Relaxed structures: C2/m HgCdO2(100) on I41/amd YVO4(100)

2 cells of HgCdO2(100) on 1 of YVO4(100), with [001] along [001]; the film is strained by +2.6% and −2.8% in the plane and +0.8% along its normal. The learned potential PET-MAD placed the film on the substrate, for up to three pairs of terminations. DFT then relaxed up to 6 Å on each side of the interface, with the rest of the substrate held and the rest of the film rigid, and the same atoms of each slab alone.

The interface (16 Cd, 16 Hg, 80 O, 12 V and 12 Y atoms), relaxed in r2SCAN+rVV10:
136
Lattice="6.2837 0 0 0 7.1039 0 0 0 57.6" pbc="T T F"
O 5.881 0.001 7.155
O 5.119 3.547 7.154
O 3.581 1.297 8.289
O 1.136 2.249 8.288
V 6.276 3.55 8.34
O 1.136 4.851 8.283
O 3.584 5.801 8.286
V 4.726 7.101 8.343
Y 3.182 3.549 8.48
Y 1.534 7.101 8.479
O 5.217 3.552 9.718
O 5.785 7.098 9.72
O 2.678 3.553 10.656
O 2.038 7.1 10.657
Y 4.727 3.552 11.942
Y 6.272 7.103 11.944
V 3.14 0 11.968
O 4.229 1.308 11.971
O 0.488 2.243 11.971
V 1.575 3.552 11.967
O 0.484 4.859 11.972
O 4.228 5.795 11.976
O 2.048 0 13.273
O 2.665 3.552 13.273
O 5.807 0 14.198
O 5.189 3.552 14.198
Y 1.571 0 15.511
V 4.713 0 15.511
O 3.619 1.313 15.511
O 1.094 2.239 15.511
V 0 3.552 15.511
Y 3.142 3.552 15.511
O 1.094 4.865 15.511
O 3.619 5.79 15.511
O 5.807 0 16.825
O 5.189 3.552 16.825
O 2.048 0 17.75
O 2.665 3.552 17.75
Y 0 0 19.063
V 3.142 0 19.063
O 4.236 1.313 19.063
O 0.477 2.239 19.063
V 1.571 3.552 19.063
Y 4.713 3.552 19.063
O 0.477 4.865 19.063
O 4.236 5.79 19.063
O 2.048 0 20.377
O 2.665 3.552 20.377
O 5.807 0 21.302
O 5.189 3.552 21.302
Y 1.566 0.001 22.608
O 3.623 1.31 22.61
O 1.095 2.241 22.612
V 0.003 3.551 22.61
Y 3.151 3.551 22.607
O 1.092 4.863 22.618
O 3.62 5.793 22.612
V 4.712 7.102 22.613
O 5.206 3.547 23.927
O 5.785 7.101 23.938
O 2.046 0.04 24.841
O 2.716 3.572 24.844
O 0.525 2.254 26.114
V 1.572 3.601 26.105
O 0.446 4.897 26.073
Y 6.255 0.018 26.191
V 3.118 0.077 26.157
O 4.252 1.366 26.224
Y 4.75 3.599 26.179
O 4.185 5.841 26.221
O 2.031 0.141 27.456
O 2.569 3.739 27.468
O 5.545 3.33 28.377
O 5.874 6.625 28.47
Cd 0.853 4.56 29.291
Hg 4.066 6.355 29.29
Cd 0.987 0.895 29.442
Hg 3.904 2.898 29.417
O 2.059 2.65 30.146
O 2.257 6.114 30.118
O 0.103 0.928 31.535
O 0.097 4.539 31.48
Hg 4.543 0.929 32.249
Hg 4.553 4.513 32.239
Cd 1.381 2.73 32.284
Cd 1.431 6.25 32.271
O 2.712 0.931 32.996
O 2.731 4.474 33.015
O 0.652 2.815 34.42
O 0.652 6.367 34.42
Cd 1.985 0.901 35.174
Hg 5.128 2.676 35.175
Cd 1.985 4.453 35.174
Hg 5.128 6.228 35.175
O 3.321 2.534 35.928
O 3.321 6.086 35.928
O 1.383 1.039 37.356
O 1.383 4.591 37.356
Hg 5.859 0.9 38.111
Cd 2.715 2.677 38.11
Hg 5.859 4.452 38.111
Cd 2.715 6.229 38.11
O 4.051 0.758 38.864
O 4.051 4.31 38.864
O 2.113 2.815 40.292
O 2.113 6.367 40.292
Cd 3.446 0.901 41.046
Hg 0.305 2.676 41.047
Cd 3.446 4.453 41.046
Hg 0.305 6.228 41.047
O 4.782 2.534 41.8
O 4.782 6.086 41.8
O 2.844 1.039 43.228
O 2.844 4.591 43.228
Hg 1.036 0.9 43.983
Cd 4.176 2.677 43.982
Hg 1.036 4.452 43.983
Cd 4.176 6.229 43.982
O 5.512 0.758 44.736
O 5.512 4.31 44.736
O 3.494 2.638 46.178
O 3.494 6.19 46.178
Hg 1.649 2.631 46.848
Hg 1.649 6.183 46.848
Cd 4.78 0.853 46.919
Cd 4.78 4.405 46.919
O 6.095 2.62 47.532
O 6.095 6.172 47.532
O 4.21 0.85 49.206
O 4.21 4.402 49.206
Cd 5.601 2.624 49.739
Cd 5.601 6.176 49.739
Hg 2.332 0.85 49.822
Hg 2.332 4.402 49.822
O 0.471 0.846 50.433
O 0.471 4.398 50.433

The strained slab of C2/m HgCdO2(100) alone (16 Cd, 16 Hg and 32 O atoms), relaxed in r2SCAN+rVV10:
64
Lattice="6.2837 0 0 0 7.1039 0 0 0 35.84" pbc="T T F"
O 5.754 2.731 7.053
O 5.754 6.284 7.053
Hg 3.898 2.731 7.689
Hg 3.898 6.283 7.689
Cd 0.619 0.955 7.755
Cd 0.619 4.507 7.755
O 2.012 2.73 8.302
O 2.012 6.282 8.302
O 0.118 0.957 9.96
O 0.118 4.509 9.96
Cd 1.428 2.726 10.586
Cd 1.428 6.278 10.586
Hg 4.562 0.95 10.656
Hg 4.562 4.502 10.656
O 2.71 0.945 11.329
O 2.71 4.497 11.329
O 0.688 2.818 12.767
O 0.688 6.37 12.767
Cd 2.021 0.904 13.52
Hg 5.164 2.679 13.521
Cd 2.021 4.456 13.52
Hg 5.164 6.231 13.521
O 3.357 2.537 14.274
O 3.357 6.089 14.274
O 1.419 1.042 15.703
O 1.419 4.594 15.703
Hg 5.895 0.903 16.457
Cd 2.751 2.68 16.456
Hg 5.895 4.455 16.457
Cd 2.751 6.232 16.456
O 4.087 0.761 17.21
O 4.087 4.313 17.21
O 2.15 2.818 18.639
O 2.15 6.37 18.639
Cd 3.482 0.904 19.392
Hg 0.342 2.679 19.393
Cd 3.482 4.456 19.392
Hg 0.342 6.231 19.393
O 4.818 2.537 20.146
O 4.818 6.089 20.146
O 2.88 1.042 21.575
O 2.88 4.594 21.575
Hg 1.072 0.903 22.329
Cd 4.213 2.68 22.328
Hg 1.072 4.455 22.329
Cd 4.213 6.232 22.328
O 5.548 0.761 23.082
O 5.548 4.313 23.082
O 3.53 2.64 24.524
O 3.53 6.192 24.524
Hg 1.685 2.633 25.194
Hg 1.685 6.185 25.194
Cd 4.816 0.856 25.265
Cd 4.816 4.408 25.265
O 6.131 2.623 25.878
O 6.131 6.175 25.878
O 4.246 0.853 27.552
O 4.246 4.405 27.552
Cd 5.638 2.627 28.085
Cd 5.638 6.179 28.085
Hg 2.368 0.853 28.168
Hg 2.368 4.405 28.168
O 0.507 0.849 28.779
O 0.507 4.401 28.779
